Relaxed structures from a DFT study of O at the Σ9 (114)[1-10] symmetric tilt grain boundary in fcc Cu

They can include metastable forms and reference structures, such as a clean host or a free molecule. Learned potentials proposed many of the starting structures, and made any amorphous part.

A periodic cell (216 Cu and 1 O atoms), relaxed in r2SCAN with the first 32 atoms held:
217
Lattice="10.1135 0 0 5.0567 10.727 0 0 0 22.9923" pbc="T T T"
Cu 5.689 7.987 0.037
Cu 8.217 7.987 0.037
Cu 10.745 7.987 0.037
Cu 13.273 7.987 0.037
Cu 3.16 4.641 0.603
Cu 5.689 4.641 0.603
Cu 8.217 4.641 0.603
Cu 10.745 4.641 0.603
Cu 0.632 0.581 1.017
Cu 3.16 0.581 1.017
Cu 5.689 0.581 1.017
Cu 8.217 0.581 1.017
Cu 4.425 6.601 1.585
Cu 6.953 6.601 1.585
Cu 9.481 6.601 1.585
Cu 12.009 6.601 1.585
Cu 0.632 1.237 21.408
Cu 3.16 1.237 21.408
Cu 5.689 1.237 21.408
Cu 8.217 1.237 21.408
Cu 4.425 5.945 21.976
Cu 6.953 5.945 21.976
Cu 9.481 5.945 21.976
Cu 12.009 5.945 21.976
Cu 6.953 10.004 22.389
Cu 9.481 10.004 22.389
Cu 12.009 10.004 22.389
Cu 14.538 10.004 22.389
Cu 1.896 2.623 22.955
Cu 4.425 2.623 22.955
Cu 6.953 2.623 22.955
Cu 9.481 2.623 22.955
Cu 4.424 9.208 2.006
Cu 6.952 9.21 2.004
Cu 9.482 9.208 2.006
Cu 12.01 9.21 2.008
Cu 3.164 2.737 2.135
Cu 5.695 2.74 2.139
Cu 8.215 2.74 2.139
Cu 10.745 2.737 2.134
Cu 3.167 5.017 3.009
Cu 5.696 5.021 3.011
Cu 8.211 5.021 3.01
Cu 10.741 5.017 3.009
Cu 1.897 0.83 3.158
Cu 4.428 0.831 3.159
Cu 6.954 0.832 3.162
Cu 9.48 0.831 3.158
Cu 5.692 7.455 3.561
Cu 8.213 7.455 3.56
Cu 10.744 7.453 3.561
Cu 13.275 7.453 3.562
Cu 1.898 3.24 4.2
Cu 4.436 3.241 4.207
Cu 9.473 3.243 4.207
Cu 6.955 3.251 4.227
Cu 5.691 9.749 4.285
Cu 8.219 9.748 4.285
Cu 10.747 9.748 4.288
Cu 13.276 9.748 4.289
Cu 4.441 5.702 5.011
Cu 6.956 5.71 5.03
Cu 9.472 5.703 5.011
Cu 12.012 5.692 5.002
Cu 3.167 1.397 5.244
Cu 10.745 1.398 5.246
Cu 5.695 1.398 5.258
Cu 8.219 1.399 5.258
Cu 4.439 8.018 5.706
Cu 6.958 8.02 5.719
Cu 9.476 8.018 5.705
Cu 12.014 8.011 5.703
Cu 3.175 3.905 6.214
Cu 10.741 3.905 6.214
Cu 5.693 3.937 6.257
Cu 8.223 3.937 6.256
Cu 6.958 10.334 6.419
Cu 9.484 10.336 6.423
Cu 12.015 10.327 6.426
Cu 14.545 10.336 6.423
Cu 3.195 6.259 7.093
Cu 10.726 6.259 7.094
Cu 5.706 6.292 7.176
Cu 8.214 6.292 7.176
Cu 1.903 2.068 7.27
Cu 4.437 2.085 7.289
Cu 6.959 2.09 7.289
Cu 9.482 2.085 7.288
Cu 10.738 8.575 7.833
Cu 13.297 8.575 7.833
Cu 5.704 8.59 7.866
Cu 8.219 8.589 7.866
Cu 12.017 4.394 8.289
Cu 0.641 0.301 8.434
Cu 3.165 0.3 8.435
Cu 5.698 0.291 8.444
Cu 8.221 0.292 8.444
Cu 4.423 4.5 8.358
Cu 6.961 4.5 8.369
Cu 9.498 4.5 8.357
Cu 12.021 6.621 9.116
Cu 3.171 2.562 9.379
Cu 5.696 2.578 9.387
Cu 8.223 2.579 9.387
Cu 10.746 2.562 9.379
Cu 4.484 6.84 9.446
Cu 9.44 6.837 9.446
Cu 6.962 6.874 9.518
Cu 4.457 9.435 9.828
Cu 9.465 9.433 9.828
Cu 12.019 9.434 9.819
Cu 6.961 9.451 9.849
Cu 3.175 4.718 10.519
Cu 8.231 4.749 10.525
Cu 10.75 4.716 10.518
Cu 5.693 4.75 10.524
O 12.014 7.6 10.719
Cu 0.647 0.644 10.867
Cu 3.164 0.644 10.868
Cu 5.69 0.617 10.872
Cu 8.233 0.618 10.871
Cu 5.717 8.242 11.53
Cu 8.205 8.241 11.528
Cu 6.96 2.648 11.579
Cu 1.904 2.667 11.574
Cu 4.433 2.651 11.582
Cu 9.488 2.65 11.584
Cu 10.635 8.474 11.721
Cu 13.401 8.47 11.719
Cu 4.442 6.2 12.072
Cu 6.962 6.171 12.079
Cu 9.48 6.199 12.071
Cu 12.016 6.178 12.113
Cu 6.961 10.261 12.62
Cu 9.454 10.339 12.676
Cu 14.58 10.337 12.674
Cu 12.017 10.382 12.698
Cu 3.166 4.193 13.039
Cu 5.695 4.179 13.046
Cu 8.224 4.178 13.047
Cu 10.754 4.191 13.039
Cu 3.156 1.61 13.599
Cu 5.686 1.63 13.613
Cu 8.235 1.63 13.613
Cu 10.764 1.609 13.598
Cu 6.961 8.044 13.695
Cu 4.478 8.059 13.735
Cu 9.446 8.057 13.734
Cu 12.019 8.074 13.759
Cu 4.435 5.748 14.504
Cu 6.96 5.743 14.508
Cu 9.488 5.745 14.503
Cu 12.019 5.745 14.515
Cu 10.739 9.943 14.746
Cu 13.294 9.944 14.746
Cu 5.716 9.954 14.756
Cu 8.203 9.953 14.756
Cu 1.903 3.332 15.083
Cu 4.425 3.338 15.082
Cu 6.959 3.335 15.089
Cu 9.495 3.337 15.082
Cu 4.426 1.032 15.844
Cu 6.957 1.028 15.84
Cu 9.488 1.031 15.845
Cu 5.705 7.492 15.774
Cu 8.215 7.493 15.773
Cu 10.743 7.487 15.772
Cu 13.29 7.487 15.772
Cu 1.9 1.04 15.861
Cu 3.167 5.037 16.543
Cu 5.694 5.039 16.542
Cu 8.224 5.04 16.541
Cu 10.752 5.037 16.543
Cu 4.431 9.348 16.796
Cu 9.481 9.348 16.795
Cu 12.013 9.347 16.789
Cu 6.956 9.351 16.81
Cu 3.166 2.732 17.264
Cu 5.69 2.73 17.26
Cu 8.22 2.729 17.26
Cu 10.745 2.731 17.264
Cu 4.43 6.788 17.78
Cu 6.957 6.789 17.784
Cu 9.484 6.788 17.781
Cu 12.013 6.79 17.776
Cu 0.631 0.413 17.974
Cu 3.162 0.413 17.974
Cu 5.69 0.41 17.967
Cu 8.217 0.41 17.968
Cu 4.428 4.421 18.697
Cu 6.955 4.42 18.695
Cu 9.482 4.422 18.697
Cu 12.012 4.421 18.693
Cu 5.688 8.637 18.798
Cu 8.22 8.638 18.798
Cu 10.747 8.639 18.791
Cu 13.274 8.638 18.791
Cu 1.896 2.129 19.431
Cu 4.425 2.128 19.431
Cu 6.952 2.127 19.427
Cu 9.48 2.128 19.431
Cu 3.161 6.208 19.85
Cu 5.689 6.207 19.853
Cu 8.218 6.207 19.854
Cu 10.748 6.207 19.85
Cu 6.952 10.409 19.971
Cu 9.483 10.409 19.97
Cu 12.009 10.41 19.969
Cu 14.536 10.41 19.971
Cu 4.423 8.116 20.858
Cu 6.953 8.116 20.858
Cu 9.483 8.115 20.857
Cu 12.01 8.117 20.856
Cu 3.161 3.855 20.987
Cu 5.689 3.854 20.988
Cu 8.218 3.854 20.987
Cu 10.747 3.855 20.987

A periodic cell (216 Cu and 1 O atoms), relaxed in r2SCAN with the first 32 atoms held:
217
Lattice="10.1135 0 0 5.0567 10.727 0 0 0 22.9923" pbc="T T T"
Cu 5.689 7.987 0.037
Cu 8.217 7.987 0.037
Cu 10.745 7.987 0.037
Cu 13.273 7.987 0.037
Cu 3.16 4.641 0.603
Cu 5.689 4.641 0.603
Cu 8.217 4.641 0.603
Cu 10.745 4.641 0.603
Cu 0.632 0.581 1.017
Cu 3.16 0.581 1.017
Cu 5.689 0.581 1.017
Cu 8.217 0.581 1.017
Cu 4.425 6.601 1.585
Cu 6.953 6.601 1.585
Cu 9.481 6.601 1.585
Cu 12.009 6.601 1.585
Cu 0.632 1.237 21.408
Cu 3.16 1.237 21.408
Cu 5.689 1.237 21.408
Cu 8.217 1.237 21.408
Cu 4.425 5.945 21.976
Cu 6.953 5.945 21.976
Cu 9.481 5.945 21.976
Cu 12.009 5.945 21.976
Cu 6.953 10.004 22.389
Cu 9.481 10.004 22.389
Cu 12.009 10.004 22.389
Cu 14.538 10.004 22.389
Cu 1.896 2.623 22.955
Cu 4.425 2.623 22.955
Cu 6.953 2.623 22.955
Cu 9.481 2.623 22.955
Cu 4.425 9.215 2.005
Cu 6.95 9.215 2.004
Cu 9.479 9.217 2.006
Cu 12.009 9.216 2.007
Cu 3.163 2.746 2.142
Cu 5.688 2.75 2.148
Cu 8.213 2.747 2.142
Cu 10.745 2.747 2.138
Cu 3.167 5.034 3.012
Cu 5.688 5.036 3.017
Cu 8.209 5.034 3.012
Cu 10.745 5.031 3.008
Cu 1.893 0.844 3.154
Cu 4.424 0.846 3.161
Cu 6.953 0.846 3.162
Cu 9.482 0.844 3.155
Cu 5.689 7.473 3.567
Cu 8.21 7.474 3.555
Cu 10.745 7.472 3.56
Cu 13.28 7.474 3.555
Cu 1.897 3.267 4.21
Cu 4.423 3.277 4.227
Cu 6.953 3.276 4.226
Cu 9.48 3.266 4.21
Cu 5.689 9.767 4.294
Cu 8.209 9.773 4.283
Cu 10.745 9.77 4.289
Cu 13.282 9.772 4.283
Cu 4.433 5.736 5.03
Cu 6.947 5.735 5.028
Cu 9.467 5.724 5
Cu 12.027 5.723 5
Cu 3.155 1.431 5.245
Cu 5.688 1.436 5.247
Cu 8.223 1.43 5.244
Cu 10.747 1.424 5.244
Cu 4.433 8.047 5.731
Cu 6.951 8.045 5.73
Cu 9.459 8.055 5.694
Cu 12.037 8.055 5.694
Cu 10.746 3.928 6.242
Cu 3.158 3.963 6.254
Cu 5.69 3.968 6.262
Cu 8.222 3.961 6.254
Cu 6.947 10.364 6.431
Cu 9.466 10.39 6.413
Cu 12.026 10.391 6.412
Cu 14.546 10.364 6.431
Cu 10.752 6.25 7
Cu 3.195 6.314 7.168
Cu 5.691 6.321 7.193
Cu 8.185 6.311 7.166
Cu 1.899 2.093 7.284
Cu 4.423 2.12 7.281
Cu 6.957 2.12 7.281
Cu 9.481 2.093 7.283
Cu 10.753 8.795 7.752
Cu 5.692 8.616 7.901
Cu 8.182 8.631 7.883
Cu 13.315 8.632 7.884
Cu 4.422 4.528 8.372
Cu 6.958 4.527 8.374
Cu 9.471 4.492 8.364
Cu 12.022 4.493 8.363
Cu 0.632 0.312 8.465
Cu 3.164 0.313 8.459
Cu 8.214 0.313 8.458
Cu 5.689 0.358 8.464
O 10.727 7.144 8.672
Cu 3.164 2.58 9.376
Cu 5.689 2.612 9.379
Cu 8.214 2.579 9.376
Cu 10.746 2.589 9.376
Cu 4.479 6.871 9.506
Cu 6.89 6.871 9.504
Cu 9.243 6.777 9.771
Cu 12.233 6.784 9.75
Cu 6.956 9.455 9.898
Cu 9.476 9.479 9.906
Cu 12.016 9.481 9.906
Cu 14.536 9.457 9.898
Cu 5.688 4.745 10.53
Cu 3.173 4.69 10.558
Cu 8.204 4.681 10.563
Cu 10.746 4.689 10.581
Cu 0.632 0.67 10.887
Cu 3.151 0.675 10.891
Cu 5.687 0.676 10.887
Cu 8.226 0.675 10.891
Cu 5.688 8.159 11.515
Cu 13.278 8.185 11.55
Cu 1.896 2.668 11.586
Cu 4.426 2.672 11.579
Cu 6.949 2.67 11.58
Cu 9.481 2.666 11.588
Cu 8.211 8.189 11.553
Cu 10.745 8.176 11.572
Cu 4.418 6.122 12.093
Cu 6.96 6.122 12.092
Cu 9.477 6.098 12.158
Cu 12.012 6.101 12.152
Cu 6.947 10.182 12.571
Cu 9.479 10.184 12.565
Cu 12.01 10.183 12.564
Cu 14.541 10.182 12.571
Cu 3.163 4.121 13.094
Cu 5.689 4.142 13.071
Cu 8.214 4.117 13.096
Cu 10.746 4.116 13.108
Cu 3.161 1.52 13.559
Cu 5.687 1.526 13.556
Cu 8.214 1.519 13.56
Cu 10.744 1.52 13.567
Cu 4.433 7.994 13.687
Cu 6.947 7.994 13.688
Cu 9.478 7.993 13.704
Cu 12.016 7.993 13.703
Cu 4.424 5.699 14.523
Cu 6.958 5.698 14.523
Cu 9.484 5.688 14.555
Cu 12.011 5.69 14.552
Cu 5.689 9.9 14.701
Cu 8.216 9.9 14.694
Cu 10.745 9.904 14.695
Cu 13.274 9.9 14.693
Cu 1.899 3.264 15.099
Cu 4.429 3.272 15.087
Cu 6.946 3.272 15.087
Cu 9.477 3.263 15.099
Cu 1.896 0.972 15.834
Cu 4.423 0.978 15.83
Cu 6.952 0.978 15.83
Cu 9.479 0.971 15.834
Cu 5.69 7.46 15.752
Cu 8.214 7.46 15.754
Cu 10.746 7.461 15.759
Cu 13.279 7.46 15.753
Cu 5.689 5 16.545
Cu 3.166 4.994 16.557
Cu 8.211 4.994 16.558
Cu 10.746 4.99 16.564
Cu 4.422 9.318 16.769
Cu 6.952 9.318 16.77
Cu 9.479 9.32 16.768
Cu 12.009 9.321 16.767
Cu 3.161 2.688 17.262
Cu 5.687 2.691 17.26
Cu 8.213 2.688 17.263
Cu 10.744 2.682 17.264
Cu 4.424 6.768 17.767
Cu 6.951 6.769 17.768
Cu 9.479 6.765 17.767
Cu 12.01 6.766 17.767
Cu 0.629 0.371 17.965
Cu 3.158 0.374 17.965
Cu 5.686 0.377 17.962
Cu 8.213 0.374 17.965
Cu 4.426 4.399 18.698
Cu 6.95 4.399 18.698
Cu 9.479 4.396 18.701
Cu 12.009 4.396 18.701
Cu 5.686 8.624 18.782
Cu 8.215 8.622 18.782
Cu 10.742 8.622 18.779
Cu 13.27 8.622 18.782
Cu 1.895 2.104 19.425
Cu 4.423 2.107 19.426
Cu 6.95 2.106 19.425
Cu 9.479 2.103 19.425
Cu 3.158 6.196 19.845
Cu 5.687 6.197 19.845
Cu 8.215 6.194 19.846
Cu 10.743 6.196 19.844
Cu 6.95 10.396 19.973
Cu 9.479 10.397 19.971
Cu 12.005 10.396 19.971
Cu 14.533 10.396 19.973
Cu 4.421 8.109 20.853
Cu 6.95 8.109 20.853
Cu 9.478 8.109 20.853
Cu 12.006 8.109 20.852
Cu 3.16 3.848 20.984
Cu 5.688 3.849 20.988
Cu 8.217 3.847 20.986
Cu 10.745 3.846 20.986

A periodic cell (215 Cu and 1 O atoms), relaxed in r2SCAN with the first 32 atoms held:
216
Lattice="10.1135 0 0 5.0567 10.727 0 0 0 22.9923" pbc="T T T"
Cu 5.689 7.987 0.037
Cu 8.217 7.987 0.037
Cu 10.745 7.987 0.037
Cu 13.273 7.987 0.037
Cu 3.16 4.641 0.603
Cu 5.689 4.641 0.603
Cu 8.217 4.641 0.603
Cu 10.745 4.641 0.603
Cu 0.632 0.581 1.017
Cu 3.16 0.581 1.017
Cu 5.689 0.581 1.017
Cu 8.217 0.581 1.017
Cu 4.425 6.601 1.585
Cu 6.953 6.601 1.585
Cu 9.481 6.601 1.585
Cu 12.009 6.601 1.585
Cu 0.632 1.237 21.408
Cu 3.16 1.237 21.408
Cu 5.689 1.237 21.408
Cu 8.217 1.237 21.408
Cu 4.425 5.945 21.976
Cu 6.953 5.945 21.976
Cu 9.481 5.945 21.976
Cu 12.009 5.945 21.976
Cu 6.953 10.004 22.389
Cu 9.481 10.004 22.389
Cu 12.009 10.004 22.389
Cu 14.538 10.004 22.389
Cu 1.896 2.623 22.955
Cu 4.425 2.623 22.955
Cu 6.953 2.623 22.955
Cu 9.481 2.623 22.955
Cu 4.425 9.206 2.014
Cu 6.952 9.207 2.014
Cu 9.481 9.207 2.012
Cu 12.009 9.205 2.013
Cu 3.162 2.743 2.146
Cu 5.689 2.743 2.146
Cu 8.217 2.742 2.146
Cu 10.746 2.742 2.146
Cu 3.163 5.028 3.025
Cu 5.691 5.028 3.027
Cu 8.218 5.027 3.026
Cu 10.747 5.027 3.025
Cu 1.896 0.827 3.159
Cu 4.423 0.829 3.161
Cu 6.955 0.829 3.162
Cu 9.482 0.827 3.158
Cu 5.689 7.454 3.579
Cu 8.216 7.455 3.579
Cu 10.745 7.453 3.577
Cu 13.274 7.457 3.576
Cu 1.899 3.252 4.224
Cu 4.425 3.252 4.228
Cu 6.954 3.252 4.227
Cu 9.482 3.252 4.224
Cu 5.69 9.748 4.304
Cu 8.218 9.748 4.303
Cu 10.747 9.747 4.298
Cu 13.276 9.749 4.302
Cu 4.426 5.715 5.048
Cu 6.958 5.715 5.047
Cu 9.484 5.714 5.045
Cu 12.014 5.714 5.045
Cu 5.692 1.395 5.248
Cu 10.749 1.398 5.245
Cu 3.16 1.396 5.253
Cu 8.224 1.396 5.253
Cu 4.429 8.023 5.747
Cu 6.956 8.023 5.747
Cu 9.487 8.021 5.742
Cu 12.013 8.021 5.742
Cu 10.75 3.934 6.25
Cu 3.161 3.934 6.258
Cu 5.693 3.94 6.256
Cu 8.225 3.934 6.258
Cu 6.951 10.336 6.445
Cu 9.488 10.335 6.438
Cu 12.013 10.335 6.437
Cu 14.549 10.335 6.444
Cu 3.162 6.298 7.197
Cu 5.695 6.307 7.194
Cu 8.228 6.298 7.199
Cu 10.752 6.295 7.195
Cu 1.894 2.075 7.282
Cu 4.432 2.083 7.273
Cu 6.957 2.082 7.273
Cu 9.496 2.074 7.282
Cu 5.698 8.597 7.918
Cu 8.228 8.594 7.898
Cu 10.754 8.593 7.903
Cu 13.28 8.592 7.898
Cu 3.158 0.297 8.442
Cu 8.232 0.295 8.441
Cu 4.431 4.506 8.351
Cu 6.962 4.505 8.351
Cu 9.495 4.492 8.357
Cu 12.011 4.493 8.357
Cu 0.639 0.297 8.493
Cu 5.696 0.304 8.454
Cu 3.162 2.584 9.346
Cu 8.228 2.583 9.346
Cu 5.695 2.591 9.355
Cu 10.752 2.552 9.369
Cu 4.429 6.837 9.492
Cu 6.971 6.837 9.492
Cu 9.494 6.843 9.495
Cu 12.019 6.843 9.495
Cu 9.491 9.449 9.881
Cu 12.015 9.448 9.881
Cu 6.965 9.452 9.88
Cu 14.543 9.452 9.88
Cu 3.158 4.713 10.511
Cu 5.698 4.747 10.496
Cu 8.239 4.71 10.513
Cu 10.755 4.709 10.512
Cu 3.225 0.671 10.824
Cu 8.166 0.668 10.822
Cu 5.696 0.68 10.881
Cu 5.697 8.096 11.437
Cu 1.912 2.625 11.541
Cu 9.48 2.62 11.544
Cu 4.43 2.692 11.543
Cu 6.962 2.691 11.543
Cu 8.222 8.124 11.466
Cu 10.754 8.113 11.466
Cu 13.286 8.125 11.467
O 0.647 1.02 11.817
Cu 4.427 6.089 12.084
Cu 6.968 6.088 12.084
Cu 9.49 6.092 12.083
Cu 12.018 6.092 12.083
Cu 6.938 10.196 12.431
Cu 14.568 10.2 12.432
Cu 9.48 10.155 12.521
Cu 12.026 10.154 12.522
Cu 3.157 4.107 13.063
Cu 5.697 4.125 13.065
Cu 8.236 4.106 13.063
Cu 10.753 4.122 13.063
Cu 5.696 1.516 13.523
Cu 3.204 1.53 13.568
Cu 8.189 1.528 13.566
Cu 4.436 8.021 13.614
Cu 6.958 8.022 13.614
Cu 9.492 7.984 13.641
Cu 12.016 7.984 13.641
Cu 10.751 1.585 13.725
Cu 4.428 5.708 14.497
Cu 6.967 5.707 14.496
Cu 9.489 5.696 14.509
Cu 12.018 5.696 14.509
Cu 8.21 9.911 14.64
Cu 13.295 9.909 14.64
Cu 5.696 9.91 14.651
Cu 10.752 9.896 14.658
Cu 1.914 3.286 15.101
Cu 4.437 3.281 15.078
Cu 6.957 3.28 15.077
Cu 9.48 3.287 15.102
Cu 5.695 7.476 15.696
Cu 8.222 7.475 15.707
Cu 10.753 7.47 15.717
Cu 13.284 7.474 15.707
Cu 1.909 0.976 15.841
Cu 4.432 0.975 15.814
Cu 6.955 0.975 15.814
Cu 9.478 0.976 15.841
Cu 3.17 5.007 16.536
Cu 5.695 5.011 16.526
Cu 8.221 5.008 16.536
Cu 10.752 5.011 16.542
Cu 4.43 9.324 16.742
Cu 6.956 9.324 16.742
Cu 9.481 9.327 16.738
Cu 12.018 9.326 16.738
Cu 5.693 2.696 17.247
Cu 3.171 2.695 17.259
Cu 8.215 2.695 17.259
Cu 10.749 2.698 17.266
Cu 4.43 6.784 17.736
Cu 6.954 6.784 17.736
Cu 9.482 6.784 17.741
Cu 12.016 6.784 17.741
Cu 0.633 0.376 17.965
Cu 3.163 0.377 17.958
Cu 5.69 0.379 17.951
Cu 8.216 0.377 17.958
Cu 4.431 4.41 18.684
Cu 6.952 4.41 18.684
Cu 9.481 4.409 18.686
Cu 12.014 4.409 18.685
Cu 5.69 8.631 18.77
Cu 8.217 8.632 18.768
Cu 10.746 8.634 18.764
Cu 13.275 8.633 18.768
Cu 1.898 2.111 19.421
Cu 4.427 2.114 19.422
Cu 6.95 2.114 19.421
Cu 9.479 2.112 19.422
Cu 3.163 6.205 19.831
Cu 5.69 6.207 19.832
Cu 8.217 6.206 19.83
Cu 10.746 6.205 19.831
Cu 6.954 10.4 19.971
Cu 9.482 10.402 19.967
Cu 12.008 10.402 19.967
Cu 14.536 10.4 19.971
Cu 4.424 8.112 20.848
Cu 6.953 8.112 20.848
Cu 9.482 8.113 20.845
Cu 12.009 8.112 20.845
Cu 3.161 3.854 20.979
Cu 5.689 3.853 20.981
Cu 8.217 3.853 20.979
Cu 10.746 3.852 20.979

A slab (216 Cu and 1 O atoms), relaxed in r2SCAN with the first 32 atoms held:
217
Lattice="10.1135 0 0 5.0567 10.727 0 0 0 35.8" pbc="T T F"
Cu 0.633 1.252 16.306
Cu 3.161 1.252 16.306
Cu 5.69 1.252 16.306
Cu 8.218 1.252 16.306
Cu 4.426 5.955 16.878
Cu 6.954 5.955 16.878
Cu 9.482 5.955 16.878
Cu 12.01 5.955 16.878
Cu 6.954 10.02 17.302
Cu 9.482 10.02 17.302
Cu 12.01 10.02 17.302
Cu 14.539 10.02 17.302
Cu 1.897 2.639 17.849
Cu 4.426 2.639 17.849
Cu 6.954 2.639 17.849
Cu 9.482 2.639 17.849
Cu 5.69 8.003 17.95
Cu 8.218 8.003 17.95
Cu 10.746 8.003 17.95
Cu 13.274 8.003 17.95
Cu 3.161 4.656 18.496
Cu 5.69 4.656 18.496
Cu 8.218 4.656 18.496
Cu 10.746 4.656 18.496
Cu 0.633 0.592 18.92
Cu 3.161 0.592 18.92
Cu 5.69 0.592 18.92
Cu 8.218 0.592 18.92
Cu 4.426 6.616 19.492
Cu 6.954 6.616 19.492
Cu 9.482 6.616 19.492
Cu 12.01 6.616 19.492
Cu 5.681 8.278 6.5
Cu 8.21 8.278 6.501
Cu 10.738 8.278 6.5
Cu 13.266 8.278 6.5
Cu 4.417 6.105 6.95
Cu 6.946 6.105 6.949
Cu 9.474 6.105 6.95
Cu 12.002 6.105 6.95
Cu 6.945 10.294 7.476
Cu 9.474 10.294 7.476
Cu 12.002 10.294 7.476
Cu 14.53 10.294 7.476
Cu 3.152 4.061 7.904
Cu 5.68 4.061 7.904
Cu 8.209 4.061 7.904
Cu 10.737 4.061 7.904
Cu 4.416 8.009 8.54
Cu 6.945 8.009 8.54
Cu 9.473 8.009 8.54
Cu 12.002 8.009 8.54
Cu 3.152 1.515 8.58
Cu 5.68 1.515 8.58
Cu 8.208 1.515 8.58
Cu 10.737 1.515 8.58
Cu 4.415 5.664 9.337
Cu 6.944 5.664 9.336
Cu 9.472 5.664 9.337
Cu 12 5.664 9.337
Cu 5.682 9.897 9.589
Cu 8.211 9.897 9.589
Cu 10.739 9.897 9.59
Cu 13.267 9.897 9.589
Cu 1.888 3.264 9.946
Cu 4.417 3.264 9.946
Cu 6.945 3.264 9.946
Cu 9.473 3.264 9.946
Cu 5.681 7.437 10.584
Cu 8.21 7.437 10.585
Cu 10.738 7.437 10.585
Cu 13.266 7.437 10.585
Cu 1.893 0.964 10.775
Cu 4.421 0.964 10.775
Cu 6.949 0.964 10.775
Cu 9.477 0.964 10.775
Cu 3.154 5.005 11.399
Cu 5.682 5.005 11.398
Cu 8.211 5.005 11.398
Cu 10.739 5.005 11.399
Cu 4.422 9.293 11.661
Cu 6.95 9.294 11.661
Cu 9.478 9.293 11.661
Cu 12.007 9.293 11.661
Cu 3.159 2.7 12.143
Cu 5.688 2.7 12.143
Cu 8.216 2.7 12.143
Cu 10.745 2.7 12.143
Cu 4.423 6.78 12.63
Cu 6.951 6.779 12.63
Cu 9.479 6.779 12.631
Cu 12.007 6.78 12.631
Cu 0.633 0.368 12.875
Cu 3.161 0.368 12.876
Cu 5.689 0.368 12.876
Cu 8.218 0.368 12.876
Cu 4.425 4.417 13.566
Cu 6.953 4.416 13.566
Cu 9.481 4.416 13.567
Cu 12.01 4.417 13.567
Cu 5.69 8.623 13.688
Cu 8.218 8.623 13.688
Cu 10.746 8.623 13.688
Cu 13.275 8.623 13.689
Cu 1.899 2.12 14.314
Cu 4.427 2.12 14.313
Cu 6.955 2.12 14.313
Cu 9.484 2.12 14.314
Cu 3.162 6.211 14.731
Cu 5.69 6.211 14.731
Cu 8.218 6.211 14.73
Cu 10.746 6.211 14.731
Cu 6.955 10.402 14.882
Cu 9.483 10.402 14.883
Cu 12.012 10.402 14.882
Cu 14.54 10.402 14.882
Cu 4.426 8.118 15.766
Cu 6.954 8.118 15.766
Cu 9.482 8.118 15.766
Cu 12.01 8.119 15.766
Cu 3.161 3.863 15.87
Cu 5.689 3.863 15.87
Cu 8.217 3.863 15.87
Cu 10.746 3.864 15.87
Cu 4.425 9.228 19.928
Cu 6.953 9.227 19.928
Cu 9.481 9.228 19.929
Cu 12.01 9.228 19.929
Cu 3.16 2.755 20.032
Cu 5.69 2.756 20.035
Cu 8.22 2.754 20.032
Cu 10.747 2.755 20.032
Cu 3.163 5.039 20.914
Cu 5.692 5.039 20.916
Cu 8.221 5.038 20.915
Cu 10.748 5.038 20.913
Cu 1.897 0.847 21.069
Cu 4.426 0.849 21.069
Cu 6.955 0.85 21.069
Cu 9.484 0.848 21.069
Cu 5.691 7.485 21.485
Cu 8.219 7.484 21.483
Cu 10.748 7.483 21.483
Cu 13.277 7.485 21.484
Cu 1.896 3.259 22.11
Cu 4.423 3.258 22.11
Cu 6.957 3.259 22.11
Cu 9.484 3.259 22.11
Cu 5.689 9.782 22.238
Cu 8.217 9.783 22.232
Cu 10.746 9.78 22.234
Cu 13.275 9.783 22.233
Cu 4.425 5.732 22.92
Cu 6.955 5.732 22.92
Cu 9.483 5.729 22.92
Cu 12.01 5.729 22.919
Cu 3.154 1.416 23.172
Cu 5.687 1.418 23.17
Cu 8.219 1.417 23.171
Cu 10.744 1.419 23.172
Cu 4.421 8.067 23.654
Cu 6.955 8.067 23.653
Cu 9.481 8.061 23.651
Cu 12.008 8.062 23.651
Cu 3.153 3.926 24.138
Cu 5.686 3.927 24.13
Cu 8.218 3.926 24.138
Cu 10.743 3.927 24.139
Cu 6.94 10.373 24.412
Cu 9.473 10.369 24.399
Cu 12.007 10.37 24.399
Cu 14.539 10.374 24.412
Cu 3.154 6.321 25.02
Cu 5.685 6.332 25.011
Cu 8.216 6.321 25.019
Cu 10.742 6.323 25.02
Cu 1.882 2.073 25.228
Cu 4.411 2.077 25.219
Cu 6.953 2.077 25.219
Cu 9.482 2.073 25.229
Cu 5.681 8.631 25.844
Cu 8.211 8.626 25.843
Cu 10.738 8.626 25.844
Cu 13.265 8.626 25.843
Cu 4.422 4.533 26.198
Cu 6.943 4.533 26.198
Cu 9.476 4.527 26.213
Cu 12.003 4.527 26.213
Cu 0.624 0.308 26.521
Cu 3.149 0.301 26.459
Cu 5.681 0.3 26.457
Cu 8.213 0.301 26.459
Cu 5.681 2.646 27.247
Cu 4.414 6.879 27.203
Cu 6.949 6.879 27.204
Cu 9.471 6.882 27.211
Cu 12.005 6.882 27.211
Cu 10.738 2.65 27.291
Cu 3.135 2.653 27.277
Cu 8.228 2.653 27.278
Cu 6.945 9.413 27.889
Cu 9.475 9.415 27.884
Cu 12.002 9.415 27.884
Cu 14.532 9.412 27.889
Cu 3.153 4.923 28.319
Cu 8.211 4.923 28.319
Cu 5.681 4.954 28.307
Cu 10.738 4.953 28.301
Cu 3.2 0.723 28.821
Cu 8.163 0.723 28.822
Cu 5.682 0.75 28.846
Cu 0.625 0.634 28.957
Cu 4.437 2.941 29.286
Cu 6.926 2.942 29.286
Cu 1.955 2.975 29.399
Cu 9.408 2.974 29.399
O 10.739 1.997 30.264
